Relaxed crystal structures

Ba2PtO3 (Immm), relaxed in r2SCAN+rVV10:
{"group": "Immm", "cell": {"a": 4.066, "b": 3.873, "c": 13.241}, "sites": [["Ba", "4i", 0, 0, 0.3546], ["Pt", "2a", 0, 0, 0], ["O", "4i", 0, 0, 0.1558], ["O", "2b", 0.5, 0, 0]]}

Ba3Ge2O4 (R-3m), relaxed in r2SCAN+rVV10:
{"group": "R-3m", "cell": {"a": 4.029, "c": 39.422}, "sites": [["Ba", "3a", 0, 0, 0], ["Ba", "6c", 0, 0, 0.2547], ["Ge", "6c", 0, 0, 0.1565], ["O", "6c", 0, 0, 0.3725], ["O", "6c", 0, 0, 0.1112]]}

Ba10Ge2O11 (R-3m), relaxed in r2SCAN+rVV10:
{"group": "R-3m", "cell": {"a": 3.951, "c": 106.233}, "sites": [["Ba", "6c", 0, 0, 0.3185], ["Ba", "6c", 0, 0, 0.0444], ["Ba", "6c", 0, 0, 0.4074], ["Ba", "6c", 0, 0, 0.2296], ["Ba", "6c", 0, 0, 0.1335], ["Ge", "6c", 0, 0, 0.1705], ["O", "3a", 0, 0, 0], ["O", "6c", 0, 0, 0.363], ["O", "6c", 0, 0, 0.2741], ["O", "6c", 0, 0, 0.0889], ["O", "6c", 0, 0, 0.4519], ["O", "6c", 0, 0, 0.1873]]}

Tl2Ba3O4 (R-3m), relaxed in r2SCAN:
{"group": "R-3m", "cell": {"a": 3.846, "c": 47.386}, "sites": [["Ba", "3a", 0, 0, 0], ["Ba", "6c", 0, 0, 0.402], ["Tl", "6c", 0, 0, 0.2015], ["O", "6c", 0, 0, 0.299], ["O", "6c", 0, 0, 0.1011]]}

Ba2AgO3 (C2/m), relaxed in r2SCAN+rVV10:
{"group": "C2/m", "cell": {"a": 5.702, "b": 13.334, "c": 11.353, "beta": 94.27}, "sites": [["Ba", "8j", 0.7338, 0.3517, 0.1275], ["Ba", "8j", 0.2026, 0.3547, 0.3764], ["Ag", "4i", 0.7378, 0, 0.1202], ["Ag", "4i", 0.1836, 0, 0.3728], ["O", "2a", 0, 0, 0], ["O", "2d", 0.5, 0, 0.5], ["O", "4i", 0.4789, 0, 0.234], ["O", "8j", 0.7369, 0.1563, 0.1215], ["O", "8j", 0.1747, 0.1584, 0.3721]]}

Ba3BiO5 (C2/m), relaxed in r2SCAN:
{"group": "C2/m", "cell": {"a": 8.697, "b": 8.769, "c": 10.261, "beta": 114.94}, "sites": [["Ba", "4i", 0.2211, 0, 0.4973], ["Ba", "8j", 0.1383, 0.264, 0.7815], ["Bi", "2a", 0, 0, 0], ["Bi", "2b", 0, 0.5, 0], ["O", "4g", 0, 0.2409, 0], ["O", "4h", 0, 0.2025, 0.5], ["O", "4i", 0.1574, 0, 0.2261], ["O", "4i", 0.2169, 0, 0.9547], ["O", "4i", 0.432, 0, 0.7551]]}

Ba3BiO5 (C2/m), relaxed in r2SCAN+rVV10:
{"group": "C2/m", "cell": {"a": 8.627, "b": 8.71, "c": 10.241, "beta": 114.73}, "sites": [["Ba", "4i", 0.2235, 0, 0.4971], ["Ba", "8j", 0.1385, 0.2626, 0.7813], ["Bi", "2a", 0, 0, 0], ["Bi", "2b", 0, 0.5, 0], ["O", "4g", 0, 0.2412, 0], ["O", "4h", 0, 0.2051, 0.5], ["O", "4i", 0.1561, 0, 0.2265], ["O", "4i", 0.2177, 0, 0.9552], ["O", "4i", 0.4303, 0, 0.755]]}

Ba5BiO7 (C2/m), relaxed in r2SCAN+rVV10:
{"group": "C2/m", "cell": {"a": 8.522, "b": 8.587, "c": 15.132, "beta": 106.2}, "sites": [["Ba", "4i", 0.1414, 0, 0.3227], ["Ba", "4i", 0.3119, 0, 0.6742], ["Ba", "8j", 0.1764, 0.2603, 0.8585], ["Ba", "4h", 0, 0.2742, 0.5], ["Bi", "2a", 0, 0, 0], ["Bi", "2b", 0, 0.5, 0], ["O", "4g", 0, 0.2417, 0], ["O", "8j", 0.0846, 0.2084, 0.6787], ["O", "4i", 0.1109, 0, 0.1472], ["O", "4i", 0.2938, 0, 0.497], ["O", "4i", 0.2276, 0, 0.9736], ["O", "4i", 0.4674, 0, 0.8415]]}

Ba2HgO3 (Immm), relaxed in r2SCAN:
{"group": "Immm", "cell": {"a": 4.588, "b": 3.698, "c": 13.644}, "sites": [["Ba", "4i", 0, 0, 0.3516], ["Hg", "2a", 0, 0, 0], ["O", "4i", 0, 0, 0.1625], ["O", "2b", 0.5, 0, 0]]}

Ba3BiO5 (Cm), relaxed in r2SCAN+rVV10:
{"group": "Cm", "cell": {"a": 8.456, "b": 9.64, "c": 8.282, "beta": 92.55}, "sites": [["Ba", "2a", 0, 0, 0], ["Ba", "2a", 0.4285, 0, 0.5142], ["Ba", "4b", 0.1965, 0.2822, 0.2528], ["Ba", "4b", 0.2224, 0.276, 0.7479], ["Bi", "2a", 0.4532, 0, 0.9876], ["Bi", "2a", 0.9832, 0, 0.4837], ["O", "2a", 0.1377, 0, 0.6929], ["O", "2a", 0.1792, 0, 0.3327], ["O", "2a", 0.5057, 0, 0.2309], ["O", "2a", 0.6891, 0, 0.9301], ["O", "2a", 0.7519, 0, 0.5748], ["O", "2a", 0.8629, 0, 0.2594], ["O", "4b", 0.4747, 0.2726, 0.4977], ["O", "4b", 0.477, 0.2361, 0.9678]]}

Ba3BiO5 (Pmn21), relaxed in r2SCAN+rVV10:
{"group": "Pmn2_1", "cell": {"a": 9.638, "b": 8.303, "c": 8.402}, "sites": [["Ba", "2a", 0, 0.0044, 0], ["Ba", "2a", 0, 0.5296, 0.4211], ["Ba", "4b", 0.27, 0.2525, 0.229], ["Ba", "4b", 0.2863, 0.7505, 0.1923], ["Bi", "2a", 0, 0.9947, 0.4507], ["Bi", "2a", 0, 0.4823, 0.9751], ["O", "2a", 0, 0.692, 0.1199], ["O", "2a", 0, 0.3338, 0.1774], ["O", "2a", 0, 0.2387, 0.4952], ["O", "2a", 0, 0.9374, 0.6891], ["O", "2a", 0, 0.5815, 0.7421], ["O", "2a", 0, 0.2634, 0.8578], ["O", "4b", 0.2279, 0.4909, 0.9666], ["O", "4b", 0.2366, 1.0045, 0.4608]]}
